Relaxed point defects in GeO2 (P42/mnm)

Each is one defect in a periodic cell, named by the atoms that it adds and removes. Nearby atoms may have rearranged, and its site needn't be the most stable one. Unless it was free, the lattice is the bulk crystal's, which may come from another functional.

One interstitial F atom (FGe32O64, charge -1), loosely relaxed in r2SCAN:
97
Lattice="0 8.8212 -5.7401 8.8212 0 -5.7401 -8.8212 0 -5.7401" pbc="T T T"
O 0.552 7.69 -15.709
Ge -0.002 4.453 -14.36
O 3.043 7.531 -14.377
O -1.44 7.5 -14.312
Ge -0.04 8.785 -14.335
O 0.88 3.643 -12.954
O -0.872 5.294 -12.915
Ge -2.25 6.616 -12.907
Ge 2.207 6.621 -12.933
O 0.841 7.946 -12.904
O -3.551 8.002 -12.907
O 5.249 7.956 -12.914
O 1.079 1.662 -11.546
O -1.341 3.079 -11.476
Ge 0.008 4.418 -11.483
O -3.074 5.747 -11.475
O 1.347 5.773 -11.485
O 5.75 5.754 -11.478
O -5.491 7.177 -11.543
O -1.362 7.478 -11.473
O 3.061 7.484 -11.491
O 7.437 7.493 -11.497
Ge -4.463 8.819 -11.453
Ge -0.006 8.815 -11.471
F -6.656 8.81 -10.797
Ge 2.2 2.165 -10.078
O 5.279 3.545 -10.052
O 3.548 5.258 -10.054
Ge 2.211 6.614 -10.055
Ge -6.621 6.668 -10.077
O -0.858 0.856 -10.027
Ge -2.199 2.204 -10.042
O -3.547 3.546 -10.049
O 0.874 3.598 -10.028
O -5.287 5.231 -10.03
O -0.866 5.279 -10.049
Ge -2.213 6.62 -10.042
Ge 6.612 6.63 -10.045
O -3.55 7.969 -10.026
O 0.864 7.966 -10.036
O 5.255 7.967 -10.043
Ge -4.415 0.007 -8.596
Ge 4.441 0.035 -8.598
O 1.361 1.294 -8.637
O -3.073 1.355 -8.606
O -5.75 3.049 -8.615
O -1.348 3.067 -8.608
O 3.029 3.066 -8.622
Ge -4.414 4.407 -8.618
Ge 0 4.42 -8.616
Ge 4.412 4.371 -8.621
O 5.733 5.747 -8.614
O -7.436 5.752 -8.62
O -3.064 5.758 -8.608
O 1.339 5.777 -8.614
O -1.34 7.47 -8.606
O 3.081 7.461 -8.622
Ge 0.001 8.819 -8.592
O -5.324 0.844 -7.154
O -0.844 0.869 -7.171
O 3.565 0.877 -7.167
Ge -6.652 2.245 -7.191
Ge -2.202 2.205 -7.17
Ge 2.198 2.202 -7.194
Ge 6.657 2.205 -7.167
O 0.85 3.545 -7.182
O 5.28 3.53 -7.174
O -3.551 3.556 -7.179
O 3.53 5.183 -7.214
O -5.262 5.281 -7.182
O -0.862 5.27 -7.178
Ge -2.211 6.623 -7.169
Ge 2.242 6.583 -7.191
O 0.908 7.977 -7.156
O -3.032 1.334 -5.756
O 1.345 1.341 -5.75
O -5.759 3.069 -5.761
O 1.349 5.759 -5.761
Ge -8.753 0.002 -5.703
Ge 4.413 0.009 -5.733
O 5.769 1.347 -5.733
O -1.342 3.071 -5.738
O 3.059 3.052 -5.746
Ge -4.413 4.409 -5.745
Ge 0 4.418 -5.745
Ge 4.398 4.406 -5.742
O -0.849 0.857 -4.301
O 3.543 0.86 -4.298
Ge -2.202 2.196 -4.305
Ge 2.196 2.211 -4.315
O 0.859 3.566 -4.314
O -0.873 5.277 -4.311
O -4.999 1.101 -4.248
O 1.328 1.365 -2.881
O -1.326 3.075 -2.872
O -2.987 1.329 -2.836
O -0.861 0.822 -1.423

One interstitial F atom (FGe32O64, charge +1), loosely relaxed in r2SCAN:
97
Lattice="0 8.8212 -5.7401 8.8212 0 -5.7401 -8.8212 0 -5.7401" pbc="T T T"
O 0.916 7.939 -15.703
Ge 0.019 4.41 -14.334
O -1.322 7.47 -14.33
O 3.094 7.467 -14.324
Ge 4.429 8.818 -14.329
O 0.908 3.538 -12.882
O -0.822 5.271 -12.905
Ge -2.177 6.625 -12.896
Ge 2.229 6.605 -12.895
O -3.54 7.969 -12.897
O 0.885 7.965 -12.89
O 5.303 7.963 -12.908
O 3.082 3.069 -11.459
O -1.43 3.152 -11.476
Ge -4.404 4.428 -11.45
Ge 0.012 4.402 -11.467
O 1.373 5.742 -11.463
O -3.041 5.759 -11.469
O 5.775 5.761 -11.468
O -5.757 7.496 -11.456
O -1.321 7.469 -11.468
O 3.094 7.463 -11.467
O 7.451 7.46 -11.467
Ge 4.434 8.814 -11.464
O 0.895 7.951 -10.058
O -0.82 0.828 -9.968
Ge -2.171 2.197 -10.036
O -3.544 3.545 -10.031
O 0.874 3.488 -10.049
O 5.278 3.577 -10.028
O -5.24 5.275 -10.024
O -0.821 5.257 -10.03
O 3.568 5.277 -10.036
Ge -6.563 6.589 -10.015
Ge -2.183 6.602 -10.043
Ge 2.23 6.608 -10.035
Ge 6.615 6.602 -10.012
O -3.526 7.963 -10.025
O 5.288 7.958 -10.026
Ge 2.335 2.284 -9.936
Ge 0.044 8.768 -8.657
Ge -4.393 0.004 -8.594
O -3.048 1.35 -8.597
O 1.404 1.36 -8.583
O 5.68 1.42 -8.629
O -5.728 3.077 -8.625
O -1.328 3.062 -8.597
O 7.474 3.085 -8.591
Ge -4.371 4.407 -8.598
Ge 0.022 4.398 -8.596
Ge 4.423 4.466 -8.595
O -7.442 5.739 -8.588
O -3.046 5.746 -8.608
O 1.372 5.742 -8.601
O 5.772 5.766 -8.582
O -1.309 7.424 -8.62
O 3.065 7.486 -8.592
Ge 0.025 0.021 -8.547
O 3.102 3.118 -8.533
O -5.26 0.873 -7.155
Ge -2.192 2.208 -7.162
Ge -6.534 2.258 -7.209
Ge 6.505 2.299 -7.184
O -3.537 3.547 -7.159
O 0.876 3.551 -7.152
O 5.238 3.602 -7.16
O -5.244 5.256 -7.164
O -0.84 5.268 -7.159
Ge -2.2 6.592 -7.184
Ge 2.221 6.613 -7.158
O 0.837 7.94 -7.152
O -0.839 0.871 -7.145
O 3.577 0.861 -7.146
Ge 2.224 2.203 -7.129
O 3.567 5.303 -7.144
O 8.652 1.281 -6.571
Ge -4.385 0.002 -5.715
Ge 0.011 0.001 -5.733
O 1.362 1.342 -5.717
O 5.791 1.343 -5.732
O -3.052 1.354 -5.729
O -1.337 3.071 -5.724
O 3.075 3.074 -5.713
Ge -4.375 4.424 -5.729
Ge 0.011 4.408 -5.721
O 1.355 5.772 -5.712
F -7.168 1.23 -5.583
Ge 0.002 8.609 -5.605
O -0.841 0.85 -4.315
O -5.23 0.874 -4.269
O 3.571 0.856 -4.291
Ge -2.192 2.209 -4.295
Ge 2.219 2.196 -4.297
O 0.869 3.544 -4.283
O -0.841 5.28 -4.288
O 1.369 1.336 -2.842
O -1.173 0.768 -1.729

One interstitial F atom (FGe32O64, charge +3), loosely relaxed in r2SCAN:
97
Lattice="0 8.8212 -5.7401 8.8212 0 -5.7401 -8.8212 0 -5.7401" pbc="T T T"
O 0.881 7.992 -15.811
O -1.302 7.449 -14.352
O 1.103 3.649 -12.988
O -0.782 5.22 -12.89
Ge -2.151 6.592 -12.906
Ge 2.275 6.651 -12.949
O -3.513 7.93 -12.906
O 5.295 7.925 -12.933
O 0.912 7.978 -12.931
O -0.334 2.846 -11.478
O -1.684 3.127 -11.481
Ge -4.403 4.408 -11.481
Ge 0.255 4.584 -11.481
O -3.016 5.723 -11.481
O 1.457 5.862 -11.481
O -1.279 7.439 -11.481
O -5.734 7.464 -11.481
O 3.117 7.471 -11.481
Ge -4.355 8.79 -11.481
Ge 0.038 8.809 -11.481
Ge 4.419 8.768 -11.481
O -0.866 0.85 -10.073
O -0.782 5.22 -10.071
Ge -6.598 6.606 -10.061
Ge -2.152 6.592 -10.056
O -3.513 7.931 -10.055
Ge -2.324 2.096 -9.984
Ge 2.365 2.243 -9.968
O -3.56 3.513 -10.044
O 5.298 3.536 -10.04
O 1.105 3.652 -9.972
O -5.244 5.267 -10.049
O 3.582 5.257 -10.039
Ge 6.626 6.572 -10.026
Ge 2.276 6.65 -10.013
O 5.296 7.925 -10.029
O 0.912 7.977 -10.03
O -5.66 3.046 -8.669
O -1.327 3.021 -8.651
Ge 0.029 0 -8.615
O -3.068 1.295 -8.552
O 1.378 1.368 -8.643
O 3.164 3.045 -8.55
Ge -4.365 4.426 -8.616
Ge 0.028 4.386 -8.6
Ge 4.457 4.426 -8.605
O -3.009 5.72 -8.638
O 5.813 5.72 -8.584
O -7.459 5.781 -8.62
O 1.362 5.782 -8.601
O -1.303 7.45 -8.61
O -5.725 7.465 -8.644
O 3.097 7.466 -8.578
Ge -4.391 8.773 -8.625
Ge 4.432 8.772 -8.597
Ge -6.457 2.24 -7.251
O -5.251 0.828 -7.161
O -0.823 0.849 -7.18
O 3.571 0.824 -7.19
Ge 6.498 2.098 -7.238
Ge -2.161 2.2 -7.163
Ge 2.234 2.18 -7.16
O -3.524 3.535 -7.181
O 0.896 3.537 -7.174
O 5.262 3.515 -7.177
O -0.84 5.237 -7.181
O -5.239 5.258 -7.182
O 3.576 5.266 -7.173
Ge -2.197 6.573 -7.195
Ge 2.224 6.606 -7.16
O 0.88 7.991 -7.15
F -7.393 1.308 -5.743
O -3.03 1.337 -5.74
O 1.374 1.327 -5.741
O 5.727 1.267 -5.741
O -5.708 3.019 -5.741
O 3.094 3.041 -5.74
O -1.308 3.056 -5.741
Ge -4.362 4.409 -5.74
Ge 0.034 4.393 -5.741
O -3.041 5.731 -5.741
O 1.349 5.76 -5.741
O -1.363 7.403 -5.741
Ge -0.105 8.696 -5.74
O -5.253 0.828 -4.321
O -0.823 0.849 -4.301
O 3.572 0.825 -4.29
Ge -2.161 2.2 -4.318
Ge 2.234 2.18 -4.321
O 0.896 3.537 -4.307
O -0.839 5.236 -4.301
Ge 0.03 0 -2.866
O -3.069 1.296 -2.929
Ge 0.029 4.386 -2.882
O 1.379 1.366 -2.838
O -1.327 3.022 -2.831
O -0.865 0.851 -1.408

One interstitial F atom (FGe32O64, atomic moments summing to 0.9 μB), loosely relaxed in r2SCAN:
97
Lattice="0 8.8212 -5.7401 8.8212 0 -5.7401 -8.8212 0 -5.7401" pbc="T T T"
O 0.752 7.849 -15.748
O 3.049 7.496 -14.364
Ge -0.009 4.424 -14.345
O 1.356 5.745 -14.332
O -1.381 7.48 -14.331
Ge -0.014 8.807 -14.341
O 0.868 3.601 -12.925
O -0.869 5.281 -12.907
Ge -2.221 6.619 -12.904
Ge 2.21 6.622 -12.909
O -3.549 7.982 -12.912
O 0.853 7.958 -12.908
O 5.251 7.955 -12.911
O 1.115 1.628 -11.474
O -1.334 3.066 -11.474
O 3.064 3.079 -11.474
Ge 0 4.429 -11.474
Ge 4.416 4.418 -11.474
O 5.755 5.748 -11.474
O -3.078 5.757 -11.474
O 1.35 5.769 -11.474
O -5.555 7.238 -11.474
O -1.358 7.482 -11.474
O 3.062 7.484 -11.474
O 7.428 7.475 -11.475
Ge -0.004 8.817 -11.474
O -0.865 0.837 -10.037
Ge -2.193 2.203 -10.043
Ge 2.21 2.253 -10.024
O -3.545 3.543 -10.042
O 5.269 3.546 -10.038
O 0.868 3.602 -10.023
O -5.277 5.231 -10.025
O -0.869 5.281 -10.041
O 3.557 5.275 -10.038
Ge -6.621 6.576 -10.026
Ge -2.221 6.619 -10.044
Ge 2.209 6.622 -10.039
Ge 6.604 6.615 -10.033
O -3.549 7.983 -10.037
O 0.853 7.958 -10.04
O 5.251 7.955 -10.037
Ge -4.401 0.014 -8.607
Ge 4.42 0.015 -8.602
O -3.035 1.343 -8.615
O 1.359 1.329 -8.626
O -5.766 3.077 -8.617
O -1.34 3.07 -8.609
O 3.055 3.078 -8.59
O 7.481 3.069 -8.6
Ge -4.403 4.401 -8.604
Ge -0.009 4.424 -8.603
Ge 4.418 4.402 -8.604
O 1.356 5.745 -8.615
O -3.073 5.753 -8.608
O 5.749 5.752 -8.601
O -1.381 7.48 -8.616
O 3.049 7.496 -8.584
Ge -0.015 8.807 -8.607
O -0.844 0.869 -7.17
O 3.554 0.865 -7.168
O -5.177 0.961 -7.195
Ge -2.195 2.209 -7.175
Ge 2.198 2.201 -7.168
Ge 6.629 2.203 -7.164
Ge -6.612 2.253 -7.184
O -3.552 3.546 -7.169
O 0.85 3.547 -7.171
O 5.277 3.543 -7.166
O 3.544 5.231 -7.183
O -5.263 5.275 -7.171
O -0.861 5.277 -7.169
Ge -2.219 6.614 -7.174
Ge 2.2 6.577 -7.182
O 0.752 7.85 -7.2
F -6.656 0.028 -5.733
Ge -4.387 0.042 -5.735
Ge 4.411 0.006 -5.734
O -3.023 1.347 -5.734
O 1.346 1.339 -5.734
O 5.765 1.342 -5.734
O -1.347 3.074 -5.734
O 3.057 3.056 -5.734
Ge -0.007 4.404 -5.734
Ge 4.407 4.396 -5.734
O 1.349 5.741 -5.734
Ge -0.026 8.773 -5.733
O -0.844 0.868 -4.298
O 3.554 0.866 -4.299
O -5.176 0.961 -4.274
Ge -2.196 2.208 -4.294
Ge 2.198 2.201 -4.299
O 0.85 3.547 -4.297
O -0.86 5.277 -4.299
O -3.035 1.343 -2.852
O 1.358 1.328 -2.842
O -0.865 0.837 -1.431

One interstitial F atom (FGe32O64, charge +2, atomic moments summing to 0.9 μB), loosely relaxed in r2SCAN:
97
Lattice="0 8.8212 -5.7401 8.8212 0 -5.7401 -8.8212 0 -5.7401" pbc="T T T"
O 0.881 7.993 -15.812
O -1.301 7.447 -14.351
O 1.089 3.645 -12.974
Ge 2.276 6.654 -12.953
O -0.785 5.218 -12.889
Ge -2.154 6.596 -12.905
O -3.516 7.932 -12.907
O 5.296 7.927 -12.933
O 0.916 7.981 -12.93
O -0.328 2.846 -11.48
O -1.675 3.126 -11.481
Ge -4.403 4.407 -11.481
Ge 0.257 4.604 -11.48
O -3.014 5.726 -11.481
O 1.459 5.871 -11.481
O -1.278 7.441 -11.481
O -5.735 7.462 -11.481
O 3.121 7.466 -11.481
Ge -4.357 8.788 -11.481
Ge 0.041 8.812 -11.481
Ge 4.417 8.769 -11.481
O -0.868 0.849 -10.076
O -0.785 5.219 -10.072
Ge -6.598 6.602 -10.061
Ge -2.155 6.597 -10.057
O -3.516 7.932 -10.054
Ge -2.329 2.093 -9.977
Ge 2.365 2.245 -9.964
O -3.552 3.515 -10.048
O 5.301 3.539 -10.04
O 1.091 3.647 -9.986
O -5.242 5.265 -10.05
O 3.58 5.253 -10.038
Ge 6.626 6.57 -10.025
Ge 2.276 6.654 -10.009
O 5.297 7.927 -10.028
O 0.916 7.981 -10.032
O -5.658 3.044 -8.67
O -1.322 3.015 -8.653
Ge 0.031 0 -8.615
O 1.375 1.371 -8.644
O 3.165 3.044 -8.551
Ge -4.366 4.421 -8.62
Ge 0.031 4.389 -8.597
Ge 4.455 4.42 -8.601
O -3.011 5.721 -8.638
O 5.81 5.721 -8.583
O -7.459 5.784 -8.619
O 1.362 5.785 -8.602
O -1.302 7.448 -8.611
O -5.724 7.466 -8.646
O 3.098 7.466 -8.576
Ge -4.394 8.774 -8.624
Ge 4.428 8.774 -8.597
O -3.071 1.294 -8.547
Ge -6.456 2.244 -7.257
O -5.255 0.828 -7.159
O -0.823 0.848 -7.18
O 3.573 0.823 -7.189
Ge 6.493 2.093 -7.245
Ge -2.16 2.2 -7.161
Ge 2.236 2.182 -7.161
O -3.521 3.539 -7.181
O 0.894 3.537 -7.175
O 5.27 3.516 -7.173
O -0.844 5.233 -7.18
O -5.241 5.254 -7.183
O 3.58 5.265 -7.172
Ge -2.196 6.57 -7.197
Ge 2.224 6.602 -7.16
O 0.881 7.993 -7.149
F -7.394 1.308 -5.741
O -3.03 1.336 -5.74
O 1.374 1.332 -5.74
O 5.734 1.267 -5.741
O -5.709 3.016 -5.741
O 3.092 3.043 -5.741
O -1.306 3.053 -5.741
Ge -4.359 4.409 -5.74
Ge 0.034 4.393 -5.741
O -3.045 5.734 -5.741
O 1.35 5.757 -5.74
O -1.363 7.401 -5.741
Ge -0.104 8.691 -5.741
O -5.256 0.828 -4.323
O -0.823 0.848 -4.301
O 3.574 0.823 -4.292
Ge -2.16 2.2 -4.32
Ge 2.236 2.182 -4.321
O 0.894 3.536 -4.306
O -0.844 5.233 -4.301
Ge 0.032 0 -2.866
O -3.071 1.294 -2.934
Ge 0.031 4.389 -2.884
O 1.375 1.371 -2.838
O -1.322 3.015 -2.829
O -0.867 0.849 -1.406
